Relaxed structures: amorphous Si78Y22 oxynitride with 32% N

A learned potential made each cell by melting and quenching, and set its density. DFT then relaxed only the atoms.

A cell of the glass (N16O33Si24Y6), relaxed in r2SCAN:
79
Lattice="10.1016 0 0 0 10.1016 0 0 0 10.1016" pbc="T T T"
O 3.316 4.079 0.103
Si 7.149 6.051 0.149
O 7.637 2.221 0.305
O 1.115 8.331 0.354
O 7.76 7.542 0.512
Si 4.114 2.805 0.599
O 0.261 1.779 0.737
O 1.265 5.909 1.016
O 6.63 5.448 1.556
Si 0.913 7.39 1.649
O 8.235 9.844 1.67
O 3.402 9.576 1.753
Si 8.137 8.245 2.007
Y 8.863 1.911 2.237
N 4.114 2.894 2.248
O 4.326 6.896 2.156
Y 2.912 4.991 2.304
N 9.532 7.405 2.544
Si 3.492 8.318 2.702
O 6.782 3.074 2.811
O 2.03 7.642 2.829
Si 7.055 4.699 2.982
O 5.746 0.79 3.14
N 6.791 8.166 3.056
Si 5.334 2.378 3.267
Si 5.496 7.043 3.393
N 8.637 4.78 3.453
Si 9.494 6.162 3.788
N 5.791 5.422 3.917
Si 5.923 9.472 3.923
O 9.833 1.487 4.052
O 0.919 5.669 4.127
N 4.547 8.425 4.05
N 3.213 4.99 4.648
O 5.062 2.967 4.761
Si 4.761 4.569 5.043
O 1.133 9.47 5.108
Si 0.333 0.776 5.348
O 9.123 6.849 5.251
Si 1.968 5.771 5.437
N 6.507 9.931 5.474
O 6.541 7.235 5.686
O 7.703 2.534 5.767
O 2.412 7.295 5.907
N 1.315 1.938 6.138
Si 7.505 1.048 6.252
Y 9.676 3.494 6.258
N 9.091 0.351 6.404
Si 7.985 6.865 6.36
Si 1.746 8.684 6.402
O 5.105 4.976 6.595
Si 6.394 8.621 6.557
O 1.169 5.194 6.767
O 7.773 5.375 7.019
O 2.788 9.825 7.073
Si 2.443 1.359 7.211
O 3.942 2.078 7.339
N 7.901 8.254 7.433
O 5.08 8.382 7.425
N 0.606 8.307 7.607
Si 9.317 9.263 7.634
O 6.546 0.972 7.749
Si 6.255 5.011 7.71
Si 5.329 2.093 8.236
N 9.375 2.848 8.43
N 6.4 3.469 8.38
O 1.665 1.263 8.739
Y 1.402 6.464 8.833
Si 4.941 7.589 8.851
O 9.226 0.131 9.019
N 5.99 6.217 8.96
O 3.336 7.352 9.001
Si 7.95 3.316 9.239
Si 0.068 1.581 9.261
O 8.202 4.905 9.732
N 4.803 1.573 9.788
Y 2.928 9.572 9.824
O 5.249 8.779 9.899
Y 6.936 0.111 9.97

A cell of the glass (N15O34Si23Y7), relaxed in r2SCAN:
79
Lattice="10.1101 0 0 0 10.1101 0 0 0 10.1101" pbc="T T T"
Si 4.648 6.919 0.082
O 5.21 8.513 0.122
O 3.528 2.994 0.156
Si 1.404 8.778 0.459
O 0.835 0.196 0.743
O 0.456 2.942 0.746
O 7.547 0.757 1.219
N 4.357 0.716 1.419
N 3.845 6.369 1.449
Si 3.814 2.363 1.639
N 1.243 7.636 1.682
Y 9.318 6.374 2.034
Si 1.062 3.371 2.223
N 8.126 4.347 2.177
O 1.307 5.002 2.159
Si 2.361 6.426 2.227
Y 5.845 5.293 2.289
O 2.331 2.36 2.397
O 4.753 3.321 2.499
O 7.364 7.1 2.619
Si 7.556 0.502 2.808
Si 4.693 0.007 2.955
O 3.611 8.883 3.14
N 6.275 9.561 3.238
O 10.069 2.917 3.34
Si 8.451 3.286 3.432
O 8.911 9.863 3.374
N 7.384 1.947 3.716
Si 6.769 8.016 3.821
N 2.661 6.495 3.946
O 4.133 1.037 4.058
N 5.359 7.193 4.322
Si 3.743 7.736 4.336
O 6.062 4.614 4.395
Y 2.027 0.105 4.467
O 2.404 3.914 4.784
Y 4.433 3.065 4.884
Si 9.009 9.433 4.998
N 7.95 8.087 5.096
O 8.441 3.317 5.332
Si 2.613 5.405 5.341
Si 5.611 5.842 5.388
O 0.412 9.134 5.357
Si 7.462 1.867 5.485
O 3.235 8.581 5.643
O 8.436 0.615 5.84
O 9.173 5.708 5.78
O 2.01 1.481 5.972
N 4.177 5.33 6.074
Si 8.104 6.866 6.327
N 6.114 2.027 6.473
Si 9.201 4.267 6.534
O 1.687 6.094 6.479
N 6.632 6.167 6.668
O 0.519 3.559 6.82
Si 1.702 2.529 7.114
Y 2.4 7.706 7.52
O 3.27 3.143 7.573
O 8.815 7.562 7.621
O 8.403 4.288 7.897
Si 5.97 1.575 8.135
Y 5.334 4.96 8.088
O 6.853 0.314 8.691
N 4.423 0.9 8.739
N 1.632 1.747 8.684
O 3.914 6.682 8.741
Si 3.271 2.144 8.906
O 6.228 2.953 9.024
Si 9.211 7.622 9.165
O 0.702 8.133 9.155
N 9.05 1.532 9.345
Si 8.028 0.303 9.802
O 2.843 9.125 9.84
Si 0.483 1.531 9.917
Y 8.243 3.635 9.902
O 9.069 6.265 10.023
O 8.497 8.853 9.955
O 5.928 5.856 10.095
Si 4.316 9.868 10.064

A cell of the glass (N17O35Si25Y7), relaxed in r2SCAN:
84
Lattice="10.316 0 0 0 10.316 0 0 0 10.316" pbc="T T T"
Si 0.936 7.251 0.045
O 2.273 8.234 0.042
O 9.299 2.275 0.162
N 3.997 3.253 0.323
O 4.165 0.565 0.551
Si 5.609 3.731 0.58
O 1.706 1.602 0.675
O 6.769 2.494 0.702
O 1.495 5.809 0.728
O 7.529 7.365 0.841
Si 3.3 1.894 1.062
N 10.171 7.91 1.186
Si 8.203 1.991 1.455
N 4.515 7.564 1.452
N 8.433 0.371 1.739
N 5.879 4.825 1.945
Si 8.681 7.123 1.873
O 9.128 5.622 2.339
Si 1.715 5.543 2.362
Si 4.723 6.065 2.399
O 6.398 9.337 2.474
N 8.239 3.222 2.743
N 3.247 2.068 2.803
N 0.907 4.027 2.812
Si 5.088 8.515 2.809
N 3.26 5.459 2.933
Si 0.184 8.209 2.913
Si 7.891 9.751 3.051
Si 9.54 4.267 3.181
N 8.797 8.214 3.231
Si 6.799 4.123 3.268
O 1.076 6.834 3.271
Si 1.875 2.817 3.57
O 0.887 9.471 3.625
N 5.357 7.073 3.695
O 4.121 9.537 3.655
O 5.682 3.11 3.918
Si 4.217 2.524 4.175
O 0.995 1.664 4.318
O 7.716 0.109 4.496
N 7.221 5.253 4.556
O 2.913 3.478 4.741
O 9.615 4.362 4.83
Si 1.117 0.144 4.882
Si 6.122 6.477 5.055
Si 4.095 10.076 5.202
Y 2.86 5.762 5.321
N 4.444 1.436 5.481
O 2.513 10.025 5.623
Si 8.521 5.13 5.773
O 4.919 5.898 6.04
O 6.975 7.432 6.079
O 5.014 9.279 6.211
O 0.244 10.266 6.214
Y 6.908 0.187 6.429
O 1.739 7.551 6.417
N 9.385 6.513 6.473
O 7.776 4.526 7.097
O 1.522 5.164 7.051
Si 4.537 2.078 7.15
Si 0.656 6.543 7.202
Si 8.247 7.619 7.168
O 8.686 1.493 7.333
O 6.124 2.091 7.426
O 3.855 3.49 7.432
Si 9.641 0.22 7.544
N 8.564 9.224 7.535
Y 2.006 9.13 7.989
Y 5.854 5.915 8.107
O 3.975 0.877 8.209
Y 7.75 2.953 8.621
O 7.51 7.172 8.555
N 0.578 7.226 8.744
N 0.32 0.277 8.933
O 0.9 3.028 8.973
Y 2.567 4.317 8.981
O 4.287 8.875 9.184
O 6.408 0.052 9.31
O 3.955 6.332 9.339
Si 4.819 0.115 9.441
O 6.209 4.375 9.513
Si 0.512 1.745 9.847
Y 8.134 9.098 9.985
Si 3.824 7.683 10.241

A cell of the glass (N17O35Si25Y7), relaxed in r2SCAN:
84
Lattice="10.316 0 0 0 10.316 0 0 0 10.316" pbc="T T T"
Y 8.721 0.717 0.066
Si 4.441 10.099 0.195
N 0.65 6.582 0.374
O 0.836 1.34 0.469
Si 8.481 3.549 0.568
O 3.119 4.318 0.579
Si 9.215 6.646 0.666
Si 4.198 5.433 0.929
N 8.766 5.065 1.017
O 3.321 6.905 1.108
N 1.428 9.151 1.177
Si 1.821 7.48 1.412
O 7.631 9.612 1.367
Y 1.866 2.96 1.635
N 8.506 2.331 1.678
Y 5.62 7.89 1.691
N 4.54 9.932 1.827
N 5.326 5.41 2.121
N 8.874 7.378 2.144
O 5.878 1.948 2.34
O 3.306 1.888 2.64
Si 8.439 8.925 2.576
Si 4.614 0.996 2.79
Si 7.348 2.35 2.85
Si 1.057 9.355 2.852
O 9.78 9.707 3.038
O 0.298 3.924 3.051
N 1.791 7.819 3.227
Y 8.99 5.414 3.28
O 7.253 3.87 3.475
Si 6.023 5.032 3.564
O 4.607 7.673 3.672
O 1.677 0.176 3.801
O 2.562 4.186 3.905
O 7.312 9.041 3.861
O 7.109 6.252 3.974
O 7.746 1.339 4.06
N 5.127 0.51 4.436
Si 3.152 7.743 4.413
Si 1.065 3.8 4.463
Si 6.797 0.15 4.554
N 5.166 4.941 4.988
O 0.763 2.348 5.069
Si 3.53 4.85 5.078
Si 1.28 0.824 5.247
O 2.921 6.357 5.265
O 0.405 4.915 5.497
Y 5.922 7.175 5.504
Si 4.068 0.094 5.74
N 3.603 8.782 5.762
O 2.745 1.014 5.922
O 0.232 10.25 6.059
O 7.145 10.242 6.14
O 2.934 3.903 6.264
O 9.178 3.699 7.049
Si 0.094 4.757 7.13
O 7.796 7.565 7.054
N 4.835 0.468 7.327
O 6.832 2.407 7.273
Si 6.554 0.809 7.445
Y 9.187 9.343 7.376
O 5.13 6.743 7.515
Si 2.922 3.873 7.87
Si 7.847 3.493 7.991
N 9.877 6.166 7.967
Y 3.76 8.334 8.086
N 7.147 5.099 8.176
Si 8.214 6.495 8.213
O 4.433 4.295 8.268
N 1.44 4.645 8.26
O 2.832 2.345 8.388
O 7.586 0.164 8.518
Si 5.484 5.494 8.477
Si 3.837 1.135 8.611
O 2.061 7.294 8.552
Si 1.009 6.199 9.006
O 0.048 9.836 9.181
N 8.351 2.832 9.428
N 2.925 10.219 9.455
O 8.319 7.239 9.695
O 4.968 1.222 9.81
O 5.118 8.763 9.894
O 5.155 5.975 9.987
Si 1.326 10.231 10.157

A cell of the glass (N15O34Si23Y7), relaxed in r2SCAN:
79
Lattice="10.1101 0 0 0 10.1101 0 0 0 10.1101" pbc="T T T"
Y 1.291 3.056 0.037
N 3.484 3.679 0.095
Si 3.784 5.328 0.192
O 2.315 6.109 0.196
O 0.204 9.905 0.16
Si 4.436 9.301 0.258
N 5.914 8.436 0.352
Si 9.071 5.865 0.523
Si 5.854 6.739 0.567
N 4.584 0.881 0.747
O 9.812 7.307 0.769
O 3.106 8.643 0.978
N 7.451 6.066 1.068
O 9.998 4.603 1.278
N 4.617 5.98 1.614
Si 9.825 0.117 1.687
O 1.851 1.829 1.652
O 8.358 9.434 1.68
O 9.405 1.728 1.789
N 6.728 2.513 2.086
Si 5.339 1.556 2.22
Y 2.752 7.065 2.521
O 4.211 2.694 2.706
Si 8.219 2.303 2.786
Y 6.168 4.762 2.795
Si 2.641 2.286 2.957
Si 0.317 4.553 2.982
N 0.494 9.425 2.993
Y 8.99 7.739 3.141
O 0.549 6.133 3.247
O 5.299 0.46 3.471
N 1.878 3.808 3.494
N 8.963 3.806 3.599
O 8.129 1.148 3.966
N 2.719 0.89 4.09
N 3.819 8.317 4.095
O 5.957 6.558 4.2
Si 1.245 0.028 4.307
Si 4.085 9.947 4.382
O 3.417 5.832 4.699
O 0.439 1.361 4.93
N 6.645 3.955 4.857
Si 4.634 7.076 4.926
Si 2.709 4.378 4.969
Si 8.263 3.961 5.234
O 9.214 7.73 5.236
Si 8.962 1.195 5.327
O 3.934 3.273 5.32
O 1.216 9.249 5.719
Si 5.473 3.497 5.914
O 4.145 10.024 6.092
N 8.673 2.58 6.184
O 1.77 4.085 6.236
O 8.822 5.148 6.26
Si 9.85 8.696 6.323
O 8.857 10.028 6.291
O 5.92 2.019 6.476
Y 1.988 2.026 6.733
N 4.847 7.416 6.683
O 5.211 4.683 7.009
Si 4.663 9.025 7.296
Si 5.504 6.124 7.688
Si 8.347 5.319 7.804
O 7.141 6.402 7.841
O 6.051 9.803 7.807
Si 6.271 1.318 7.879
Si 8.769 2.523 7.864
O 10.008 8.326 7.895
O 0.205 2.4 8.294
O 7.931 3.831 8.348
O 7.837 1.277 8.444
O 2.799 1.718 8.741
O 3.788 9.101 8.71
O 5.434 2.242 8.865
O 9.396 5.692 9.007
N 5.001 6.045 9.284
Y 1.439 8.116 9.588
Si 4.063 2.164 9.724
Y 8.115 8.992 9.705

A cell of the glass (N16O33Si24Y6), relaxed in r2SCAN:
79
Lattice="10.1016 0 0 0 10.1016 0 0 0 10.1016" pbc="T T T"
Y 0.747 5.548 0.032
O 2.892 1.843 0.084
N 2.443 7.492 0.308
Si 7.993 9.373 0.327
Si 3.612 6.318 0.806
N 9.736 9.066 0.843
O 6.483 5.082 1.032
N 4.055 9.681 1.179
O 7.842 2.847 1.288
O 4.886 7.186 1.38
Si 3.048 0.954 1.49
O 2.732 5.208 1.681
Y 8.011 6.78 1.726
N 6.978 9.093 1.824
O 1.525 0.596 1.987
Si 5.263 8.709 1.961
O 0.088 6.29 2.058
Si 7.099 3.978 2.172
Si 0.276 9.714 2.352
O 3.685 1.729 2.758
O 8.038 4.932 3.073
N 9.173 0.381 3.233
O 5.938 3.464 3.156
O 0.912 8.496 3.237
Si 2.616 4.924 3.345
Si 0.582 6.929 3.485
Si 7.868 9.413 3.45
O 8.295 7.854 3.61
O 5.101 8.403 3.558
N 1.852 3.479 3.799
O 4.152 5.086 3.859
O 2.062 6.347 3.866
Si 2.999 2.279 4.148
Si 5.185 4.03 4.481
Y 10.028 1.946 4.641
N 6.894 9.987 4.811
O 2.191 1.024 4.939
O 7.82 2.653 4.861
O 9.981 6.373 4.856
Si 5.572 8.904 5.012
N 4.29 2.762 5.192
Y 8.457 4.893 5.419
O 6.082 4.993 5.577
O 4.276 9.565 5.682
Si 7.365 1.371 5.818
O 5.98 7.652 6.105
Si 2.808 10.089 6.15
O 1.79 8.902 6.416
O 9.861 3.503 6.468
N 8.872 1.05 6.618
Si 4.522 2.223 6.843
Si 5.646 6.161 6.764
Y 0.907 6.969 6.769
N 6.073 1.563 6.924
O 4.042 6.022 6.977
O 8.798 6.422 7.173
N 3.266 1.11 7.401
Si 9.54 2.295 7.57
O 4.102 3.553 7.733
Si 3.466 4.981 8.133
Y 6.326 9.645 8.066
O 1.875 5.238 8.172
N 6.505 5.772 8.234
O 0.851 1.921 8.353
Si 8.038 6.608 8.621
Si 2.229 1.209 8.788
O 8.682 2.92 8.823
O 4.574 8.66 8.786
O 0.367 7.445 8.866
N 7.638 8.111 9.328
N 2.005 9.699 9.324
O 6.178 3.22 9.458
Si 5.869 4.811 9.582
N 4.215 5.308 9.647
N 7.421 0.677 9.713
Si 7.527 2.34 9.831
O 8.747 5.722 9.831
Si 0.943 8.522 9.9
Si 3.429 8.864 9.856
